Relaxed surfaces of MgB2C6 (P21/c)

Miller indices refer to the conventional cell with roughly a = 5.2 Å, b = 4.5 Å, c = 7.9 Å, beta = 108.1°. A slab's termination, or an adsorbate's site, needn't be the most stable one. Unless it was free, the lattice is the bulk crystal's, which may come from another functional.

A (001) slab (16 B, 48 C and 8 Mg atoms), relaxed in r2SCAN:
72
Lattice="6.8358 0 0 0.9986 6.7624 0 0 0 29.4317" pbc="T T F"
Mg 6.267 2.455 7.343
B 1.404 0.247 8.99
C 2.913 0.511 9.038
C 0.429 1.422 9.043
C 3.32 1.884 9.005
C 4.732 2.209 8.991
C 2.371 3 9.043
B 5.296 3.667 9.024
C 6.831 3.899 8.984
B 2.839 4.477 9.026
C 7.249 5.286 9.009
C 1.811 5.592 9.04
B 5.747 1.067 9.057
C 0.95 2.788 9.052
C 4.331 4.824 9.105
C 4.844 6.166 9.09
C 6.271 6.371 9.068
Mg 3.868 3.373 10.917
Mg 1.006 6.694 10.916
C 1.538 0.29 12.801
C 2.968 0.493 12.788
C 6.003 1.069 12.831
C 3.485 1.848 12.793
B 4.988 2.204 12.777
C 5.453 3.672 12.793
C 6.885 3.875 12.789
C 7.403 5.229 12.805
B 2.071 5.584 12.807
B 6.429 6.398 12.846
C 0.581 1.383 12.851
C 0.991 2.769 12.851
B 2.512 3.016 12.86
C 3.084 4.451 12.864
C 4.498 4.765 12.866
C 4.908 6.151 12.851
Mg 4.448 0.891 14.708
Mg 1.52 4.261 14.724
C 1.471 0.387 16.566
C 2.885 0.702 16.567
C 5.92 1.277 16.643
C 0.516 1.48 16.639
B 3.457 2.136 16.572
C 4.978 2.383 16.581
C 2.484 3.305 16.639
C 5.388 3.769 16.581
C 6.802 4.083 16.601
C 3.001 4.659 16.644
C 4.431 4.862 16.631
B 7.374 5.517 16.586
C 2.059 5.764 16.58
B 4.897 6.33 16.625
C 6.4 6.686 16.627
B 0.981 2.949 16.655
Mg 2.101 1.779 18.515
Mg 5.962 5.22 18.516
C 1.638 0.328 20.326
C 2.123 5.749 20.342
B 3.13 0.675 20.406
C 5.973 1.253 20.447
B 0.673 1.486 20.407
C 3.598 2.153 20.389
C 5.019 2.364 20.38
C 1.237 2.943 20.44
C 2.649 3.268 20.426
C 5.54 3.73 20.389
B 7.057 4.086 20.375
C 3.056 4.641 20.394
B 4.565 4.906 20.442
C 7.532 5.543 20.364
C 5.157 6.323 20.392
C 6.554 6.629 20.422
Mg 6.537 2.697 22.089

A (001) slab (8 B, 24 C and 4 Mg atoms), relaxed in r2SCAN with the first 18 atoms held:
36
Lattice="4.4666 0 0 0 5.1747 0 0 0 27.5799" pbc="T T F"
Mg 0 0 10.938
B 1.587 0.056 12.798
C 0.78 1.368 12.8
C 1.561 2.583 12.79
C 0.875 3.86 12.801
C 3.108 0.082 12.853
C 3.794 1.359 12.864
C 3.013 2.575 12.854
B 3.821 3.887 12.856
Mg 2.233 3.943 14.716
C 1.453 0.136 16.578
C 2.906 0.127 16.642
C 3.687 1.342 16.632
C 0.673 1.351 16.568
C 1.359 2.628 16.579
B 2.879 2.654 16.634
B 0.646 3.998 16.576
C 3.592 4.025 16.631
Mg 2.234 1.251 7.15
B 0.662 1.293 9.006
C 1.472 2.606 9.001
C 0.689 3.823 8.997
C 1.375 5.097 9.005
B 2.898 5.124 9.047
C 3.61 1.321 9.066
C 2.925 2.597 9.071
C 3.705 3.813 9.051
Mg 4.465 2.716 18.535
C 0.807 1.394 20.35
C 1.493 0.127 20.354
C 2.946 0.114 20.389
B 3.749 1.429 20.423
B 1.531 2.756 20.41
C 3.047 2.805 20.388
C 0.727 4.087 20.371
C 3.718 4.077 20.396
